Relaxed structures from a DFT study of a single Co adatom on Si(100)-(2×1), with one H on each dimer atom

They can include metastable forms and reference structures, such as a clean host or a free molecule. Learned potentials proposed many of the starting structures, and made any amorphous part.

A clean slab (H24Si56), relaxed in r2SCAN+rVV10 with the first 32 atoms held:
80
Lattice="10.8715 0 0 0 10.8715 0 0 0 25.8" pbc="T T F"
H 0.804 0.807 2.006
H 6.238 0.805 2
H 1.911 1.913 2.006
H 7.349 1.916 2
H 3.522 3.525 2.006
H 8.956 3.523 2
H 4.629 4.631 2.006
H 10.066 4.633 2
H 0.802 6.241 2
H 6.24 6.243 2.006
H 7.347 7.349 2.006
H 1.913 7.351 2
H 3.52 8.959 2
H 8.958 8.961 2.006
H 4.631 10.069 2
H 10.064 10.067 2.006
Si 5.434 0.001 2.928
Si 10.87 0.001 2.928
Si 2.716 2.719 2.928
Si 8.152 2.719 2.928
Si 5.434 5.437 2.928
Si 10.87 5.437 2.928
Si 2.716 8.155 2.928
Si 8.152 8.155 2.928
Si 4.075 1.36 4.287
Si 9.511 1.36 4.287
Si 1.358 4.078 4.287
Si 6.793 4.078 4.287
Si 4.075 6.796 4.287
Si 9.511 6.796 4.287
Si 1.358 9.514 4.287
Si 6.793 9.514 4.287
Si 8.129 0.025 5.643
Si 5.458 2.696 5.643
Si 10.847 2.743 5.643
Si 8.176 5.414 5.643
Si 2.693 5.46 5.643
Si 0.022 8.132 5.643
Si 5.411 8.178 5.643
Si 2.74 10.85 5.643
Si 1.358 1.36 6.917
Si 4.075 4.078 6.917
Si 6.793 6.796 6.917
Si 9.511 9.514 6.917
Si 6.793 1.36 7.084
Si 9.511 4.078 7.084
Si 1.358 6.796 7.084
Si 4.075 9.514 7.084
Si 10.87 0.001 8.232
Si 2.716 2.719 8.232
Si 5.434 5.437 8.232
Si 8.152 8.155 8.232
Si 5.434 0.001 8.486
Si 8.152 2.719 8.486
Si 10.87 5.437 8.486
Si 2.716 8.155 8.486
Si 9.588 1.283 9.725
Si 3.998 1.437 9.725
Si 1.435 4.001 9.725
Si 6.716 4.155 9.725
Si 4.153 6.719 9.725
Si 9.434 6.873 9.725
Si 6.87 9.437 9.725
Si 1.28 9.591 9.725
Si 2.209 0.509 10.945
Si 0.506 2.212 10.945
Si 4.927 3.227 10.945
Si 3.224 4.93 10.945
Si 7.645 5.944 10.945
Si 5.942 7.648 10.945
Si 10.363 8.662 10.945
Si 8.66 10.366 10.945
H 2.587 0.13 12.339
H 0.128 2.59 12.339
H 5.305 2.848 12.339
H 2.845 5.308 12.339
H 8.023 5.566 12.339
H 5.563 8.026 12.339
H 10.741 8.284 12.339
H 8.281 10.744 12.339

A clean slab (H24Si56), relaxed in rev-vdW-DF2 with the first 32 atoms held:
80
Lattice="10.8715 0 0 0 10.8715 0 0 0 25.8" pbc="T T F"
H 0.804 0.807 2.006
H 6.238 0.805 2
H 1.911 1.913 2.006
H 7.349 1.916 2
H 3.522 3.525 2.006
H 8.956 3.523 2
H 4.629 4.631 2.006
H 10.067 4.633 2
H 0.802 6.241 2
H 6.24 6.243 2.006
H 7.347 7.349 2.006
H 1.913 7.351 2
H 3.52 8.959 2
H 8.958 8.961 2.006
H 4.631 10.069 2
H 10.065 10.067 2.006
Si 5.434 0.001 2.928
Si 10.87 0.001 2.928
Si 2.716 2.719 2.928
Si 8.152 2.719 2.928
Si 5.434 5.437 2.928
Si 10.87 5.437 2.928
Si 2.716 8.155 2.928
Si 8.152 8.155 2.928
Si 4.075 1.36 4.287
Si 9.511 1.36 4.287
Si 1.358 4.078 4.287
Si 6.793 4.078 4.287
Si 4.075 6.796 4.287
Si 9.511 6.796 4.287
Si 1.358 9.514 4.287
Si 6.793 9.514 4.287
Si 8.13 0.024 5.653
Si 5.457 2.696 5.653
Si 10.848 2.742 5.653
Si 8.175 5.414 5.653
Si 2.694 5.46 5.653
Si 0.021 8.132 5.653
Si 5.412 8.178 5.653
Si 2.739 10.85 5.653
Si 1.358 1.36 6.937
Si 4.075 4.078 6.937
Si 6.793 6.796 6.937
Si 9.511 9.514 6.937
Si 6.793 1.36 7.101
Si 9.511 4.078 7.101
Si 1.358 6.796 7.101
Si 4.075 9.514 7.101
Si 10.87 0.001 8.261
Si 2.716 2.719 8.261
Si 5.434 5.437 8.261
Si 8.152 8.155 8.261
Si 5.434 0.001 8.51
Si 8.152 2.719 8.51
Si 10.87 5.437 8.51
Si 2.716 8.155 8.51
Si 9.587 1.285 9.761
Si 4 1.436 9.761
Si 1.433 4.003 9.761
Si 6.718 4.154 9.761
Si 4.151 6.72 9.761
Si 9.436 6.872 9.761
Si 6.869 9.438 9.761
Si 1.282 9.589 9.761
Si 2.212 0.506 10.989
Si 0.503 2.214 10.989
Si 4.93 3.224 10.989
Si 3.221 4.932 10.989
Si 7.648 5.942 10.989
Si 5.939 7.65 10.989
Si 10.366 8.66 10.989
Si 8.657 10.368 10.989
H 2.596 0.121 12.391
H 0.119 2.599 12.391
H 5.314 2.839 12.391
H 2.837 5.317 12.391
H 8.032 5.557 12.391
H 5.554 8.035 12.391
H 10.75 8.275 12.391
H 8.272 10.753 12.391

A clean slab (H24Si56), relaxed in PBEsol with the first 32 atoms held:
80
Lattice="10.8715 0 0 0 10.8715 0 0 0 25.8" pbc="T T F"
H 0.804 0.807 2.006
H 6.238 0.805 2
H 1.911 1.913 2.006
H 7.349 1.916 2
H 3.522 3.525 2.006
H 8.956 3.523 2
H 4.629 4.631 2.006
H 10.066 4.633 2
H 0.802 6.241 2
H 6.24 6.243 2.006
H 7.347 7.349 2.006
H 1.913 7.351 2
H 3.52 8.959 2
H 8.958 8.961 2.006
H 4.631 10.069 2
H 10.064 10.067 2.006
Si 5.434 0.001 2.928
Si 10.87 0.001 2.928
Si 2.716 2.719 2.928
Si 8.152 2.719 2.928
Si 5.434 5.437 2.928
Si 10.87 5.437 2.928
Si 2.716 8.155 2.928
Si 8.152 8.155 2.928
Si 4.075 1.36 4.287
Si 9.511 1.36 4.287
Si 1.358 4.078 4.287
Si 6.793 4.078 4.287
Si 4.075 6.796 4.287
Si 9.511 6.796 4.287
Si 1.358 9.514 4.287
Si 6.793 9.514 4.287
Si 8.128 0.026 5.64
Si 5.459 2.695 5.64
Si 10.845 2.744 5.64
Si 8.177 5.412 5.64
Si 2.692 5.462 5.64
Si 0.023 8.13 5.64
Si 5.41 8.18 5.64
Si 2.741 10.848 5.64
Si 1.358 1.36 6.909
Si 4.075 4.078 6.909
Si 6.793 6.796 6.909
Si 9.511 9.514 6.909
Si 6.793 1.36 7.079
Si 9.511 4.078 7.079
Si 1.358 6.796 7.079
Si 4.075 9.514 7.079
Si 10.87 0.001 8.222
Si 2.716 2.719 8.222
Si 5.434 5.437 8.222
Si 8.152 8.155 8.222
Si 5.434 0.001 8.475
Si 8.152 2.719 8.475
Si 10.87 5.437 8.475
Si 2.716 8.155 8.475
Si 9.588 1.284 9.71
Si 3.999 1.437 9.71
Si 1.434 4.002 9.71
Si 6.717 4.155 9.71
Si 4.152 6.719 9.71
Si 9.435 6.873 9.71
Si 6.87 9.437 9.71
Si 1.281 9.591 9.71
Si 2.206 0.512 10.921
Si 0.509 2.208 10.921
Si 4.924 3.23 10.921
Si 3.227 4.926 10.921
Si 7.641 5.948 10.921
Si 5.945 7.644 10.921
Si 10.359 8.666 10.921
Si 8.663 10.362 10.921
H 2.581 0.137 12.33
H 0.135 2.583 12.33
H 5.298 2.855 12.33
H 2.852 5.301 12.33
H 8.016 5.573 12.33
H 5.57 8.019 12.33
H 10.734 8.291 12.33
H 8.288 10.737 12.33
